Relaxed structures from a DFT study of a Si dangling bond (backed by three C) near the interface of SiO2 on 4H-SiC(11-20)

They can include metastable forms and reference structures, such as a clean host or a free molecule. Learned potentials proposed many of the starting structures, and made any amorphous part.

A reaction's end (C80H5O57Si106, charge +1), relaxed in r2SCAN:
248
Lattice="10.6618 0 0 0 10.0772 0 0.455 0.5969 26.1351" pbc="T T T"
C 8.119 2.112 0.519
Si 2.806 0.167 0.618
C 2.828 2.087 0.581
C 6.419 9.532 0.613
Si 8.131 0.201 0.711
C 6.297 4.584 0.715
Si 4.481 5.246 0.744
C 4.544 7.104 0.655
C 10.059 7.236 0.735
Si 6.336 7.645 0.661
Si 1.022 2.637 0.764
Si 6.353 2.624 0.802
C 0.95 4.536 0.778
Si 9.959 5.372 0.781
C 1.089 9.526 0.752
Si 1.181 7.685 0.887
Si 9.033 2.724 2.141
Si 5.444 0.141 2.171
Si 0.13 0.174 2.225
Si 3.687 2.671 2.186
C 3.674 4.559 2.249
C 9.025 4.62 2.233
C 7.263 7.095 2.197
Si 9.053 7.774 2.228
C 3.671 9.627 2.194
C 9.014 9.658 2.226
C 5.454 2.033 2.271
C 0.124 2.059 2.257
Si 1.901 5.172 2.299
Si 7.27 5.229 2.287
Si 3.712 7.731 2.26
C 1.982 7.041 2.369
C 2.793 2.066 3.737
C 8.136 2.09 3.713
C 6.36 9.612 3.719
Si 2.798 0.173 3.754
Si 8.131 0.194 3.762
Si 1.011 2.682 3.798
Si 6.355 2.678 3.791
C 1.008 4.565 3.814
C 6.347 4.572 3.762
Si 4.572 5.209 3.786
Si 9.905 5.218 3.803
C 4.609 7.105 3.771
C 9.911 7.117 3.775
Si 1.034 7.725 3.827
Si 6.376 7.73 3.766
C 1.026 9.614 3.762
Si 0.134 0.17 5.314
Si 5.465 0.166 5.29
C 0.129 2.061 5.323
C 5.465 2.062 5.311
Si 3.685 2.686 5.297
Si 9.018 2.693 5.297
C 3.688 4.577 5.311
C 9.015 4.581 5.318
Si 1.91 5.207 5.343
Si 7.244 5.211 5.322
C 1.92 7.102 5.345
C 7.252 7.104 5.3
Si 3.697 7.729 5.316
Si 9.023 7.737 5.319
C 3.688 9.617 5.29
C 9.013 9.627 5.297
Si 2.799 0.17 6.844
Si 8.128 0.174 6.846
C 2.797 2.065 6.831
C 8.127 2.068 6.834
C 6.352 4.577 6.847
C 4.584 7.103 6.84
C 9.912 7.108 6.849
Si 6.358 7.729 6.847
C 1.021 9.618 6.849
C 6.352 9.617 6.829
Si 1.018 2.688 6.869
Si 6.35 2.687 6.859
C 1.022 4.577 6.868
Si 4.577 5.209 6.858
Si 9.909 5.212 6.863
Si 1.028 7.73 6.875
C 5.461 2.065 8.392
C 10.79 2.067 8.405
Si 3.682 2.687 8.382
Si 9.014 2.692 8.39
C 3.69 4.576 8.389
C 9.021 4.58 8.387
Si 1.915 5.209 8.41
Si 7.246 5.21 8.394
C 1.918 7.105 8.4
C 7.249 7.105 8.377
Si 3.694 7.727 8.384
Si 9.024 7.731 8.393
C 3.685 9.615 8.377
C 9.014 9.62 8.38
Si 5.461 10.247 8.383
Si 10.791 10.251 8.398
C 2.789 2.06 9.906
C 8.121 2.067 9.925
Si 6.345 2.689 9.944
C 1.029 4.579 9.945
C 6.36 4.578 9.93
Si 4.584 5.206 9.933
Si 9.916 5.211 9.928
C 4.59 7.099 9.903
C 9.921 7.106 9.922
Si 1.031 7.732 9.94
Si 6.365 7.729 9.921
C 1.013 9.623 9.935
C 6.346 9.619 9.92
Si 2.792 10.244 9.925
Si 8.123 10.249 9.925
Si 1.014 2.691 9.958
Si 3.67 2.681 11.444
C 7.278 7.106 11.445
Si 3.703 7.715 11.438
C 5.446 2.068 11.485
C 10.774 2.082 11.515
Si 9.004 2.693 11.47
C 3.696 4.564 11.465
C 9.034 4.581 11.458
Si 1.929 5.212 11.486
Si 7.257 5.209 11.47
C 1.928 7.106 11.465
Si 9.049 7.737 11.467
C 3.678 9.604 11.46
C 9.007 9.624 11.459
Si 5.443 10.253 11.465
Si 10.783 10.26 11.484
C 2.737 2.036 12.922
C 4.648 7.038 12.908
C 8.085 2.049 12.999
Si 6.332 2.69 13.048
C 6.378 4.573 13.024
Si 4.597 5.161 13.014
Si 9.949 5.233 12.979
C 9.952 7.115 13.009
Si 1.072 7.745 13.022
Si 6.383 7.74 12.963
C 0.998 9.621 13.018
C 6.305 9.631 12.996
Si 2.765 10.234 13.001
Si 8.084 10.229 12.996
Si 1.02 2.727 13.072
C 1.081 4.623 13.056
Si 3.856 7.681 14.41
Si 3.567 2.594 14.451
Si 8.974 2.732 14.451
C 9.036 4.612 14.487
Si 7.286 5.301 14.506
C 2.073 7.208 14.542
C 7.261 7.161 14.51
Si 9.02 7.704 14.539
C 3.721 9.523 14.492
C 8.987 9.56 14.476
Si 10.697 10.219 14.524
C 5.357 2.04 14.577
C 10.72 2.038 14.595
C 3.723 4.499 14.599
Si 1.991 5.327 14.611
Si 5.449 10.222 14.594
H 8.494 9.938 15.38
H 2.865 2.079 15.641
O 4.756 7.258 15.745
O 0.959 5.055 15.838
O 3.059 9.477 15.819
O 6.199 9.462 15.849
O 5.466 2.695 15.891
O 6.435 5.007 15.869
Si 10.013 5.314 15.928
O 9.7 6.925 15.864
O 0.559 9.467 15.877
O 8.447 2.339 15.972
O 0.336 2.431 16.003
Si 4.986 4.287 16
Si 6.293 7.815 15.985
Si 1.782 8.407 15.972
Si 9.68 2.803 16.95
O 9.597 4.423 17.231
O 4.358 4.621 17.44
O 6.932 7.476 17.445
O 1.66 7.605 17.36
O 9.681 2.056 18.35
Si 7.166 8.127 18.923
Si 4.56 4.277 18.995
Si 1.735 7.792 18.957
O 8.613 8.873 18.968
O 3.317 8.022 19.231
O 5.86 9.066 19.152
O 4.053 2.789 19.287
O 6.124 4.354 19.38
O 0.64 8.923 19.366
O 3.694 10.419 19.663
Si 9.312 2.106 19.915
O 3.73 5.288 19.92
O 1.396 6.477 19.853
Si 4.412 9.017 19.862
Si 9.837 9.208 19.995
Si 3.31 1.755 20.246
O 1.723 2.03 20.233
O 7.761 2.452 20.155
O 7.204 7.109 20.18
O 9.684 0.656 20.481
Si 6.888 3.706 20.65
O 10.159 3.201 20.746
Si 2.456 5.702 20.811
Si 0.988 2.987 21.305
O 7.763 4.869 21.341
O 1.72 4.417 21.443
O 9.712 8.386 21.379
O 4.622 8.634 21.421
Si 7.188 6.348 21.602
O 3.709 1.826 21.814
O 5.835 3.255 21.772
O 3.027 6.607 22.038
O 5.674 6.342 22.194
Si 4.423 7.356 22.385
Si 5.005 2.224 22.666
O 1.015 2.285 22.783
O 8.12 6.986 22.779
Si 8.993 8.352 22.81
O 5.882 0.92 22.988
O 7.99 9.574 23.135
Si 7.177 0.654 23.91
O 8.052 2.03 23.93
O 4.428 7.889 23.914
O 10.047 3.762 24.046
O 10.139 8.281 23.963
O 4.572 2.924 24.055
Si 0.868 3.119 24.151
O 2.228 4.017 24.337
O 7.635 4.592 24.421
Si 8.658 3.287 24.733
Si 3.634 3.666 25.117
Si 7.892 5.885 25.398
Si 3.957 8.37 25.363
Si 10.319 8.989 25.394
O 6.473 10.468 25.38
O 4.313 5.104 25.542
O 7.463 7.454 25.454
O 0.981 9.965 25.522
O 3.872 10.006 25.473
O 9.159 10.117 25.521
O 0.762 2.455 25.633
O 9.457 5.687 25.634
H 6.039 2.85 25.747
O 2.478 7.75 25.702
H 6.385 4.818 25.861
H 1.93 5.533 26.043

A reaction's end (C80H5O57Si106, charge +1), relaxed in r2SCAN:
248
Lattice="10.6618 0 0 0 10.0772 0 0.455 0.5969 26.1351" pbc="T T T"
C 8.161 2.118 0.504
Si 2.806 0.151 0.621
C 2.831 2.087 0.593
C 6.433 9.525 0.61
Si 8.138 0.209 0.709
Si 6.465 2.807 0.691
Si 4.578 5.199 0.711
C 4.56 7.083 0.657
C 10.056 7.232 0.735
Si 6.353 7.628 0.652
Si 1.015 2.643 0.751
C 0.941 4.538 0.767
C 6.361 4.633 0.802
Si 9.933 5.367 0.772
C 1.089 9.521 0.752
Si 1.18 7.677 0.882
H 4.97 1.919 1.154
Si 9.046 2.742 2.132
Si 5.463 0.071 2.178
Si 0.134 0.176 2.223
C 5.433 2.002 2.175
Si 3.6 2.713 2.23
C 3.688 4.567 2.239
C 7.278 7.122 2.216
Si 9.058 7.779 2.23
C 3.678 9.615 2.198
C 9.023 9.666 2.226
C 0.131 2.062 2.254
C 9.038 4.63 2.257
Si 1.904 5.176 2.285
Si 7.269 5.248 2.302
Si 3.72 7.707 2.25
C 1.984 7.04 2.368
C 8.123 2.093 3.692
C 6.366 9.612 3.732
Si 2.8 0.162 3.756
Si 8.136 0.194 3.757
C 2.779 2.06 3.758
Si 0.998 2.689 3.801
Si 6.37 2.714 3.78
C 1.019 4.568 3.814
C 6.348 4.579 3.789
Si 4.575 5.212 3.79
Si 9.914 5.223 3.805
C 4.615 7.104 3.774
C 9.918 7.122 3.78
Si 1.038 7.724 3.826
Si 6.385 7.727 3.769
C 1.03 9.614 3.762
Si 0.134 0.17 5.313
Si 5.464 0.165 5.288
C 0.119 2.062 5.32
C 5.461 2.064 5.272
Si 3.679 2.693 5.304
Si 9.011 2.7 5.294
C 3.688 4.579 5.315
C 9.018 4.584 5.322
Si 1.912 5.21 5.343
Si 7.245 5.211 5.338
C 1.923 7.104 5.346
C 7.255 7.104 5.306
Si 3.7 7.727 5.316
Si 9.027 7.737 5.318
C 3.69 9.617 5.292
C 9.014 9.63 5.296
Si 2.798 0.17 6.845
Si 8.128 0.176 6.844
C 2.794 2.066 6.832
C 8.123 2.071 6.829
Si 6.35 2.692 6.848
C 4.585 7.105 6.843
Si 6.358 7.73 6.848
C 1.02 9.62 6.849
C 6.351 9.621 6.827
Si 1.014 2.691 6.867
C 1.022 4.579 6.869
C 6.352 4.579 6.858
Si 4.577 5.211 6.862
Si 9.909 5.215 6.865
C 9.914 7.111 6.851
Si 1.029 7.731 6.875
C 5.457 2.067 8.379
C 10.787 2.069 8.403
Si 3.679 2.69 8.382
Si 9.012 2.695 8.389
C 3.689 4.578 8.39
C 9.02 4.582 8.39
Si 1.913 5.211 8.411
Si 7.245 5.212 8.401
C 1.918 7.107 8.4
C 7.249 7.107 8.379
Si 3.693 7.728 8.385
Si 9.024 7.734 8.393
C 3.684 9.617 8.377
C 9.013 9.623 8.379
Si 5.459 10.248 8.382
Si 10.79 10.253 8.397
C 2.787 2.062 9.905
C 8.119 2.069 9.922
Si 6.343 2.691 9.939
C 1.027 4.58 9.945
C 6.358 4.579 9.933
Si 4.582 5.208 9.935
Si 9.915 5.213 9.93
C 4.589 7.101 9.904
C 9.92 7.108 9.922
Si 1.03 7.734 9.94
Si 6.364 7.731 9.921
C 1.011 9.625 9.934
C 6.344 9.621 9.918
Si 2.79 10.246 9.926
Si 8.122 10.251 9.924
Si 1.012 2.693 9.958
Si 3.667 2.684 11.444
C 7.277 7.108 11.445
Si 3.702 7.716 11.439
C 5.444 2.07 11.479
C 10.772 2.084 11.515
Si 9.002 2.695 11.469
C 3.694 4.566 11.466
C 9.032 4.583 11.459
Si 1.928 5.214 11.488
Si 7.255 5.211 11.472
C 1.926 7.108 11.465
Si 9.048 7.739 11.467
C 3.676 9.607 11.46
C 9.005 9.626 11.457
Si 5.441 10.255 11.463
Si 10.781 10.262 11.484
C 2.735 2.039 12.921
C 4.646 7.04 12.908
C 8.083 2.051 12.997
Si 6.33 2.692 13.045
C 6.376 4.574 13.024
Si 4.595 5.163 13.016
Si 9.948 5.235 12.98
C 9.95 7.118 13.009
Si 1.07 7.747 13.022
Si 6.381 7.743 12.963
C 0.996 9.624 13.017
C 6.303 9.633 12.994
Si 2.763 10.236 13
Si 8.082 10.231 12.996
Si 1.017 2.729 13.073
C 1.079 4.625 13.057
Si 8.971 2.735 14.45
Si 3.854 7.683 14.41
Si 3.565 2.596 14.45
C 9.034 4.614 14.486
Si 7.285 5.304 14.506
C 2.071 7.21 14.541
C 7.259 7.163 14.508
Si 9.018 7.706 14.539
C 3.719 9.525 14.49
C 8.985 9.562 14.475
Si 10.694 10.221 14.525
C 5.354 2.042 14.573
C 10.716 2.04 14.596
C 3.722 4.501 14.6
Si 1.989 5.329 14.612
Si 5.447 10.224 14.592
H 8.492 9.94 15.379
H 2.864 2.08 15.64
O 4.755 7.262 15.745
O 0.957 5.056 15.838
O 3.057 9.48 15.817
O 6.198 9.466 15.846
O 5.467 2.696 15.886
O 6.433 5.01 15.869
Si 10.011 5.316 15.928
O 9.699 6.927 15.862
O 0.557 9.467 15.876
O 8.441 2.341 15.969
O 0.33 2.433 16.005
Si 4.986 4.288 16.002
Si 6.292 7.818 15.984
Si 1.781 8.409 15.973
Si 9.672 2.805 16.952
O 9.592 4.425 17.23
O 4.359 4.615 17.443
O 6.937 7.48 17.44
O 1.661 7.604 17.358
O 9.664 2.059 18.35
Si 7.169 8.123 18.922
Si 4.563 4.268 18.998
Si 1.739 7.785 18.957
O 8.617 8.868 18.972
O 3.323 8.007 19.227
O 5.863 9.062 19.153
O 4.06 2.778 19.285
O 6.127 4.34 19.38
O 0.645 8.917 19.365
O 3.686 10.407 19.644
O 1.399 6.469 19.849
Si 9.308 2.102 19.921
O 3.732 5.277 19.921
Si 4.413 9.01 19.859
Si 9.843 9.203 19.999
Si 3.315 1.741 20.242
O 1.73 2.028 20.229
O 7.757 2.439 20.175
O 7.204 7.092 20.165
O 9.692 0.653 20.478
O 10.162 3.196 20.744
Si 6.883 3.698 20.659
Si 2.458 5.698 20.811
Si 0.992 2.983 21.299
O 7.76 4.86 21.343
O 1.721 4.414 21.443
O 9.724 8.388 21.385
O 4.617 8.637 21.42
Si 7.188 6.343 21.595
O 3.723 1.793 21.808
O 5.821 3.259 21.779
O 3.028 6.606 22.035
O 5.671 6.341 22.181
Si 4.424 7.356 22.383
Si 5.01 2.206 22.667
O 1.029 2.281 22.778
O 8.12 6.986 22.759
Si 8.998 8.34 22.814
O 5.913 0.921 22.987
O 8 9.564 23.149
Si 7.205 0.66 23.914
O 8.104 2.022 23.916
O 4.43 7.886 23.913
O 10.076 3.793 24.023
O 10.148 8.274 23.964
O 4.56 2.873 24.067
Si 0.886 3.127 24.138
O 2.246 4.021 24.334
O 7.611 4.557 24.435
Si 8.684 3.307 24.695
Si 3.651 3.669 25.113
Si 3.971 8.351 25.37
Si 10.318 8.981 25.394
O 6.487 10.513 25.393
O 4.34 5.089 25.531
Si 7.795 5.821 25.471
O 7.46 7.436 25.452
O 0.983 9.959 25.524
O 3.885 9.992 25.486
O 9.165 10.118 25.523
O 0.773 2.455 25.618
H 6.083 2.933 25.716
O 9.397 5.664 25.663
O 2.483 7.745 25.705
H 1.923 5.534 26.033

A reaction's end (C80H5O57Si106, charge +1), relaxed in r2SCAN:
248
Lattice="10.6618 0 0 0 10.0772 0 0.455 0.5969 26.1351" pbc="T T T"
H 7.202 1.456 0.01
C 8.039 2.112 0.397
Si 2.819 0.166 0.612
C 2.813 2.088 0.574
C 6.445 9.536 0.621
Si 1.008 2.644 0.745
Si 4.545 5.225 0.71
C 4.549 7.103 0.653
C 10.061 7.218 0.731
Si 6.339 7.635 0.654
C 1.102 9.515 0.746
Si 8.189 0.086 0.754
Si 6.242 2.85 0.782
C 0.932 4.537 0.77
C 6.329 4.669 0.799
Si 9.923 5.35 0.769
Si 1.189 7.67 0.887
Si 0.156 0.167 2.226
Si 5.46 0.166 2.169
C 0.099 2.054 2.239
C 5.462 2.062 2.247
Si 3.677 2.681 2.181
Si 9.012 2.723 2.199
C 3.682 4.565 2.231
C 9.011 4.606 2.247
C 7.275 7.129 2.215
Si 9.063 7.752 2.238
C 3.688 9.633 2.19
Si 1.908 5.17 2.285
Si 7.243 5.25 2.309
Si 3.724 7.728 2.252
C 9.051 9.644 2.261
C 1.99 7.039 2.37
C 2.787 2.066 3.731
C 8.12 2.082 3.725
C 6.361 9.627 3.725
Si 2.811 0.173 3.752
Si 8.129 0.188 3.781
Si 1.006 2.685 3.793
Si 6.34 2.696 3.792
C 1.014 4.563 3.81
C 6.347 4.583 3.804
Si 4.572 5.21 3.783
Si 9.909 5.205 3.808
C 4.615 7.109 3.771
C 9.919 7.106 3.78
Si 1.043 7.719 3.827
Si 6.38 7.741 3.771
C 1.039 9.611 3.763
Si 0.139 0.17 5.315
Si 5.465 0.173 5.295
C 0.126 2.061 5.319
C 5.459 2.067 5.312
Si 3.679 2.691 5.297
Si 9.018 2.697 5.308
C 3.686 4.58 5.312
C 9.015 4.581 5.326
Si 1.911 5.207 5.343
Si 7.24 5.215 5.34
C 1.923 7.102 5.347
C 7.254 7.11 5.307
Si 3.701 7.729 5.314
Si 9.026 7.732 5.324
C 3.692 9.619 5.291
C 9.019 9.624 5.304
Si 2.8 0.172 6.844
C 2.794 2.066 6.832
C 8.124 2.068 6.837
C 4.585 7.105 6.842
C 6.353 9.62 6.832
Si 8.129 0.174 6.852
Si 1.018 2.69 6.869
Si 6.346 2.692 6.862
C 1.022 4.577 6.869
C 6.352 4.58 6.864
Si 4.577 5.211 6.86
Si 9.91 5.213 6.868
C 9.915 7.108 6.853
Si 1.03 7.73 6.876
Si 6.359 7.732 6.851
C 1.023 9.619 6.85
C 5.459 2.067 8.394
C 10.788 2.069 8.405
Si 3.681 2.69 8.383
Si 9.013 2.694 8.394
C 3.689 4.578 8.391
C 9.02 4.582 8.393
Si 1.915 5.21 8.412
Si 7.245 5.213 8.404
C 1.919 7.106 8.401
C 7.25 7.108 8.382
Si 3.695 7.729 8.384
Si 9.025 7.732 8.396
C 3.685 9.617 8.379
C 9.015 9.621 8.384
Si 5.461 10.25 8.386
Si 10.792 10.252 8.399
C 2.788 2.062 9.907
C 8.12 2.069 9.926
Si 6.344 2.691 9.947
C 1.028 4.58 9.946
C 6.359 4.58 9.937
Si 4.583 5.208 9.935
Si 9.916 5.213 9.932
C 4.59 7.101 9.904
C 9.921 7.108 9.924
Si 1.031 7.733 9.941
Si 6.365 7.731 9.923
C 1.013 9.625 9.936
C 6.346 9.621 9.922
Si 2.791 10.246 9.926
Si 8.123 10.251 9.928
Si 1.014 2.693 9.959
Si 3.668 2.684 11.445
C 7.278 7.108 11.448
Si 3.703 7.717 11.439
C 5.444 2.07 11.486
C 10.773 2.084 11.516
Si 9.003 2.695 11.471
C 3.695 4.566 11.467
C 9.033 4.583 11.461
Si 1.929 5.214 11.488
Si 7.256 5.211 11.474
C 1.928 7.108 11.466
Si 9.049 7.739 11.469
C 3.677 9.607 11.461
C 9.006 9.626 11.46
Si 5.442 10.255 11.466
Si 10.782 10.262 11.485
C 2.736 2.039 12.922
C 4.647 7.04 12.908
C 8.084 2.052 13
Si 6.33 2.692 13.049
C 6.377 4.575 13.027
Si 4.596 5.163 13.016
Si 9.949 5.235 12.982
C 9.951 7.118 13.011
Si 1.071 7.747 13.022
Si 6.382 7.743 12.964
C 0.997 9.624 13.019
C 6.304 9.634 12.997
Si 2.764 10.236 13.001
Si 8.082 10.232 12.998
Si 1.018 2.729 13.073
C 1.079 4.626 13.058
Si 3.855 7.683 14.409
Si 3.565 2.597 14.451
Si 8.972 2.735 14.451
C 9.035 4.615 14.488
Si 7.285 5.304 14.508
C 2.072 7.21 14.541
C 7.26 7.164 14.509
Si 9.019 7.707 14.54
C 3.72 9.525 14.492
C 8.986 9.562 14.478
Si 10.695 10.222 14.525
C 5.355 2.043 14.577
C 10.718 2.04 14.595
C 3.722 4.502 14.6
Si 1.99 5.33 14.612
Si 5.447 10.225 14.594
H 8.493 9.94 15.382
H 2.863 2.081 15.642
O 4.755 7.261 15.745
O 0.958 5.058 15.839
O 3.058 9.48 15.819
O 6.197 9.466 15.848
O 5.465 2.697 15.891
O 6.433 5.01 15.872
Si 10.012 5.317 15.929
O 9.699 6.928 15.865
O 0.558 9.469 15.877
O 8.443 2.342 15.97
O 0.333 2.434 16.004
Si 4.984 4.29 16.001
Si 6.291 7.819 15.982
Si 1.781 8.41 15.971
Si 9.676 2.807 16.95
O 9.594 4.426 17.232
O 4.352 4.622 17.44
O 6.935 7.481 17.439
O 1.658 7.603 17.356
O 9.67 2.059 18.348
Si 7.164 8.129 18.917
Si 4.554 4.273 18.994
Si 1.733 7.788 18.953
O 8.61 8.878 18.969
O 5.857 9.067 19.148
O 3.317 8.007 19.227
O 4.053 2.782 19.279
O 6.119 4.348 19.376
O 0.64 8.923 19.359
O 3.673 10.409 19.63
O 1.389 6.473 19.847
Si 9.306 2.108 19.915
O 3.723 5.279 19.92
Si 4.405 9.015 19.852
Si 9.839 9.212 19.991
Si 3.305 1.743 20.23
O 1.721 2.033 20.225
O 7.755 2.449 20.163
O 7.198 7.097 20.158
O 9.686 0.66 20.478
O 10.156 3.204 20.741
Si 6.878 3.703 20.651
Si 2.45 5.704 20.809
Si 0.985 2.989 21.297
O 7.75 4.866 21.343
O 1.716 4.419 21.443
O 9.722 8.396 21.378
O 4.609 8.647 21.415
Si 7.176 6.351 21.589
O 3.714 1.788 21.796
O 5.819 3.251 21.767
O 3.018 6.616 22.031
O 5.659 6.347 22.171
Si 4.415 7.365 22.377
Si 4.994 2.213 22.658
O 8.103 7.007 22.75
O 1.014 2.287 22.777
Si 8.997 8.347 22.805
O 5.893 0.923 22.994
O 8.015 9.585 23.156
O 8.095 2.068 23.839
Si 7.212 0.693 23.883
O 4.428 7.895 23.907
O 4.541 2.898 24.043
O 10.068 3.839 23.98
O 10.152 8.264 23.951
Si 0.869 3.148 24.13
O 2.23 4.031 24.332
O 7.575 4.613 24.389
Si 8.653 3.376 24.605
Si 3.64 3.677 25.111
Si 3.968 8.363 25.364
Si 10.349 8.958 25.381
O 6.56 10.616 25.41
O 4.314 5.109 25.527
Si 7.766 5.835 25.474
O 7.46 7.456 25.452
O 0.998 9.955 25.513
O 3.905 10.004 25.476
O 9.198 10.105 25.525
O 0.721 2.485 25.611
H 5.966 2.995 25.736
O 9.367 5.643 25.674
O 2.483 7.749 25.699
H 1.912 5.532 26.034

A reaction's end (C80H5O57Si106, charge +1), relaxed in r2SCAN:
248
Lattice="10.6618 0 0 0 10.0772 0 0.455 0.5969 26.1351" pbc="T T T"
H 3.981 2.065 0.203
C 2.912 2.047 0.535
C 8.098 2.111 0.515
Si 2.793 0.085 0.623
C 6.411 9.523 0.625
Si 8.114 0.208 0.716
Si 1.021 2.685 0.733
Si 4.574 5.202 0.728
C 4.549 7.08 0.66
C 10.046 7.222 0.733
Si 6.344 7.627 0.666
C 1.07 9.51 0.744
Si 6.34 2.737 0.787
C 0.952 4.552 0.764
C 6.332 4.602 0.81
Si 9.912 5.359 0.776
Si 1.169 7.662 0.882
Si 9.031 2.736 2.127
Si 5.452 0.146 2.176
Si 0.132 0.17 2.222
C 0.164 2.063 2.227
C 3.683 4.559 2.242
C 7.272 7.112 2.221
Si 9.049 7.775 2.236
C 3.673 9.618 2.197
C 9.019 9.665 2.226
C 5.459 2.043 2.265
Si 3.712 2.695 2.28
C 9.033 4.623 2.259
Si 1.911 5.176 2.301
Si 7.251 5.23 2.31
Si 3.72 7.71 2.256
C 1.981 7.04 2.368
C 8.151 2.092 3.71
C 6.361 9.62 3.729
Si 2.801 0.163 3.762
Si 8.135 0.197 3.764
C 2.791 2.059 3.76
Si 1.014 2.689 3.802
Si 6.366 2.689 3.796
C 1.019 4.567 3.817
C 6.356 4.577 3.812
Si 4.587 5.209 3.798
Si 9.91 5.219 3.81
C 4.614 7.104 3.776
C 9.916 7.119 3.781
Si 1.035 7.724 3.83
Si 6.384 7.736 3.773
C 1.028 9.615 3.762
Si 0.135 0.172 5.316
Si 5.47 0.17 5.297
C 0.132 2.063 5.321
C 5.473 2.064 5.318
Si 3.695 2.69 5.318
Si 9.022 2.699 5.299
C 3.692 4.578 5.32
C 9.023 4.585 5.33
Si 1.916 5.209 5.349
Si 7.248 5.214 5.345
C 1.924 7.104 5.348
C 7.256 7.109 5.312
Si 3.702 7.728 5.319
Si 9.027 7.738 5.324
C 3.693 9.617 5.295
C 9.017 9.629 5.3
Si 2.802 0.171 6.848
Si 8.132 0.177 6.85
C 2.8 2.066 6.84
C 8.132 2.071 6.837
C 4.588 7.105 6.846
C 6.356 9.62 6.836
Si 1.022 2.691 6.871
Si 6.356 2.692 6.867
C 1.027 4.579 6.873
C 6.358 4.581 6.869
Si 4.584 5.212 6.867
Si 9.914 5.215 6.87
C 9.917 7.111 6.855
Si 1.032 7.732 6.878
Si 6.363 7.732 6.854
C 1.024 9.621 6.851
C 5.464 2.068 8.398
C 10.793 2.07 8.406
Si 3.687 2.69 8.39
Si 9.018 2.695 8.394
C 3.694 4.578 8.395
C 9.026 4.583 8.395
Si 1.919 5.212 8.415
Si 7.25 5.213 8.407
C 1.922 7.108 8.403
C 7.254 7.108 8.385
Si 3.698 7.729 8.387
Si 9.028 7.734 8.397
C 3.689 9.617 8.382
C 9.018 9.623 8.384
Si 5.465 10.25 8.389
Si 10.794 10.253 8.4
C 2.792 2.062 9.911
C 8.124 2.07 9.928
Si 6.349 2.692 9.949
C 1.033 4.581 9.949
C 6.364 4.58 9.94
Si 4.588 5.209 9.938
Si 9.92 5.214 9.933
C 4.594 7.102 9.907
C 9.925 7.109 9.926
Si 1.035 7.734 9.942
Si 6.369 7.732 9.925
C 1.016 9.626 9.937
C 6.349 9.622 9.925
Si 2.795 10.247 9.929
Si 8.127 10.252 9.928
Si 1.018 2.694 9.96
Si 3.672 2.685 11.448
C 7.282 7.109 11.45
Si 3.707 7.718 11.441
C 5.449 2.071 11.489
C 10.777 2.085 11.517
Si 9.007 2.696 11.472
C 3.699 4.567 11.469
C 9.038 4.584 11.463
Si 1.933 5.215 11.489
Si 7.26 5.212 11.476
C 1.932 7.109 11.467
Si 9.053 7.74 11.47
C 3.681 9.607 11.464
C 9.01 9.627 11.462
Si 5.446 10.256 11.468
Si 10.785 10.263 11.486
C 2.739 2.039 12.924
C 4.651 7.041 12.91
C 8.088 2.052 13.001
C 6.381 4.575 13.028
Si 4.6 5.164 13.016
Si 9.953 5.236 12.982
C 9.955 7.119 13.013
Si 1.075 7.748 13.023
Si 6.386 7.744 12.965
C 1.001 9.624 13.019
C 6.308 9.635 12.999
Si 2.768 10.237 13.003
Si 8.086 10.232 12.999
Si 1.022 2.73 13.073
Si 6.334 2.693 13.05
C 1.084 4.627 13.059
Si 8.976 2.736 14.45
Si 3.858 7.684 14.411
Si 3.569 2.598 14.452
C 9.04 4.615 14.489
Si 7.29 5.305 14.508
C 2.075 7.211 14.542
C 7.264 7.164 14.51
Si 9.023 7.708 14.541
C 3.724 9.526 14.494
C 8.99 9.563 14.478
Si 10.698 10.223 14.524
C 5.359 2.044 14.579
C 10.721 2.041 14.594
C 3.726 4.503 14.598
Si 1.993 5.331 14.613
Si 5.451 10.225 14.596
H 8.497 9.941 15.382
H 2.867 2.084 15.644
O 4.759 7.262 15.746
O 0.963 5.059 15.841
O 3.062 9.481 15.821
O 5.468 2.7 15.893
O 6.438 5.011 15.871
Si 10.017 5.317 15.93
O 9.702 6.928 15.866
O 0.561 9.473 15.878
O 6.201 9.466 15.851
O 8.447 2.342 15.97
O 0.338 2.435 16.002
Si 4.988 4.293 15.995
Si 6.296 7.818 15.981
Si 1.783 8.412 15.97
Si 9.681 2.805 16.948
O 9.6 4.424 17.233
O 4.35 4.633 17.429
O 6.94 7.476 17.437
O 1.654 7.609 17.356
O 9.677 2.051 18.343
Si 7.167 8.117 18.918
Si 4.555 4.279 18.979
Si 1.724 7.784 18.953
O 8.606 8.875 18.975
O 3.306 8.008 19.235
O 5.857 9.048 19.154
O 4.015 2.802 19.265
O 6.122 4.325 19.353
O 0.631 8.911 19.375
O 3.696 10.413 19.597
O 1.389 6.459 19.835
Si 4.403 9.011 19.849
Si 9.309 2.101 19.908
O 3.751 5.304 19.91
Si 9.83 9.205 20.005
Si 3.292 1.735 20.2
O 1.702 1.997 20.206
O 7.757 2.436 20.152
O 7.204 7.078 20.154
O 9.69 0.658 20.48
Si 6.878 3.689 20.633
O 10.157 3.205 20.729
Si 2.462 5.7 20.788
Si 0.989 2.978 21.27
O 7.74 4.849 21.338
O 1.748 4.393 21.401
O 9.696 8.396 21.392
O 4.594 8.65 21.418
Si 7.174 6.335 21.586
O 5.806 3.231 21.737
O 3.695 1.774 21.768
O 3.014 6.602 22.026
O 5.651 6.339 22.156
Si 4.41 7.359 22.369
Si 4.973 2.204 22.624
O 1.02 2.3 22.763
O 8.096 6.981 22.753
Si 8.961 8.343 22.817
O 5.84 0.924 23.027
O 7.947 9.56 23.144
Si 7.153 0.649 23.927
O 8.036 2.014 23.925
O 4.42 7.863 23.907
O 4.466 2.96 23.972
O 10.002 3.745 24.043
O 10.112 8.278 23.964
Si 0.825 3.146 24.111
O 2.135 4.143 24.267
O 7.565 4.555 24.44
Si 8.604 3.287 24.736
Si 3.562 3.814 24.95
Si 3.965 8.325 25.367
Si 10.291 8.978 25.397
O 6.455 10.484 25.402
O 4.288 5.128 25.527
Si 7.766 5.798 25.495
O 7.449 7.421 25.47
O 0.958 9.959 25.522
O 3.868 9.968 25.47
O 9.141 10.116 25.526
O 0.843 2.473 25.596
O 9.377 5.642 25.67
O 2.47 7.733 25.699
H 5.996 2.89 25.76
H 1.918 5.582 26.04
